Relaxed structures from a DFT study of gaseous AsCl2(NEt2); name: dichloro(diethylamino)arsine

They can include metastable forms and fragments. An ion may have rearranged or come apart. Learned potentials proposed many of the starting structures.

The neutral form of AsCl2(NEt2) (1 As, 4 C, 2 Cl, 10 H and 1 N atoms, singlet), relaxed in ωB97X-D3(BJ):
18
pbc="F F F"
As 2.045 1.375 -0.025
Cl 3.274 0.468 -1.575
Cl 1.085 2.861 -1.341
C -0.382 -1.822 -0.935
C 0.052 -0.367 -1.078
N 0.773 0.119 0.097
C 0.063 0.111 1.38
C -1.238 0.911 1.397
H 0.483 -2.464 -0.708
H -1.132 -1.956 -0.139
H -0.836 -2.171 -1.876
H 0.726 -0.27 -1.94
H -0.82 0.277 -1.29
H -0.127 -0.936 1.672
H 0.753 0.511 2.143
H -1.989 0.482 0.717
H -1.061 1.955 1.09
H -1.67 0.915 2.41

The cation of AsCl2(NEt2) (1 As, 4 C, 2 Cl, 10 H and 1 N atoms, charge +1, doublet), relaxed in ωB97X-D3(BJ):
18
pbc="F F F"
As 1.807 -1.116 1.006
Cl 2.326 0.428 2.367
Cl 0.44 -2.25 2.192
C 0.417 -0.579 -2.328
C -0.252 -0.934 -0.988
N 0.362 -0.179 0.089
C -0.117 1.151 0.384
C -1.159 1.087 1.519
H -0.071 -1.164 -3.121
H 1.487 -0.834 -2.319
H 0.304 0.489 -2.563
H -0.14 -2.009 -0.773
H -1.325 -0.689 -1.007
H -0.565 1.564 -0.533
H 0.735 1.775 0.69
H -0.71 0.708 2.447
H -1.529 2.107 1.696
H -2.009 0.447 1.242

The anion of AsCl2(NEt2) (1 As, 4 C, 2 Cl, 10 H and 1 N atoms, charge -1, doublet), relaxed in ωB97X-D3(BJ):
18
pbc="F F F"
As 2.169 1.274 -0.404
Cl 3.264 -0.735 -1.465
Cl 1.228 3.384 0.624
C -0.15 -1.874 -0.899
C -0.014 -0.379 -1.185
N 0.626 0.366 -0.116
C -0.008 0.365 1.19
C -1.42 0.95 1.191
H 0.844 -2.301 -0.695
H -0.808 -2.073 -0.037
H -0.581 -2.392 -1.773
H 0.594 -0.249 -2.091
H -1.011 0.053 -1.408
H -0.026 -0.663 1.605
H 0.621 0.965 1.864
H -2.117 0.349 0.585
H -1.393 1.976 0.793
H -1.817 0.984 2.22

The neutral form of AsCl(NEt2) (1 As, 4 C, 1 Cl, 10 H and 1 N atoms, doublet), relaxed in ωB97X-D3(BJ):
17
pbc="F F F"
As -0.518 1.763 1.292
Cl -2.569 1.505 0.513
C -0.703 -1.441 1.778
C -0.241 -0.937 0.418
N 0.351 0.399 0.489
C 1.245 0.753 -0.616
C 0.554 0.863 -1.974
H -1.083 -2.471 1.692
H 0.128 -1.432 2.501
H -1.519 -0.821 2.18
H 0.533 -1.612 0.014
H -1.088 -0.957 -0.293
H 2.051 -0.002 -0.656
H 1.728 1.712 -0.368
H 0.109 -0.097 -2.28
H -0.253 1.613 -1.938
H 1.274 1.164 -2.752

The cation of AsCl(NEt2) (1 As, 4 C, 1 Cl, 10 H and 1 N atoms, charge +1, singlet), relaxed in ωB97X-D3(BJ):
17
pbc="F F F"
As 1.58 -1.323 0.536
Cl 2.537 -0.365 2.142
C -0.676 1.313 1.648
C 0.369 1.288 0.537
N 0.525 -0.069 -0.032
C -0.367 -0.367 -1.178
C -0.275 -1.791 -1.696
H -1.656 0.965 1.29
H -0.795 2.345 2.01
H -0.367 0.687 2.499
H 1.346 1.628 0.904
H 0.08 1.942 -0.298
H -0.108 0.356 -1.969
H -1.391 -0.135 -0.845
H 0.729 -2.034 -2.081
H -0.558 -2.533 -0.931
H -0.976 -1.907 -2.534

The anion of AsCl(NEt2) (1 As, 4 C, 1 Cl, 10 H and 1 N atoms, charge -1, singlet), relaxed in ωB97X-D3(BJ):
17
pbc="F F F"
As -0.701 1.769 1.346
Cl -2.475 1.935 -0.223
C -0.554 -1.558 1.815
C -0.292 -0.925 0.452
N 0.282 0.413 0.552
C 1.181 0.74 -0.546
C 0.523 0.87 -1.924
H -1.017 -2.554 1.703
H 0.388 -1.664 2.379
H -1.227 -0.91 2.397
H 0.416 -1.566 -0.11
H -1.235 -0.915 -0.132
H 1.978 -0.035 -0.595
H 1.671 1.693 -0.294
H 0.03 -0.069 -2.227
H -0.246 1.656 -1.9
H 1.277 1.121 -2.692
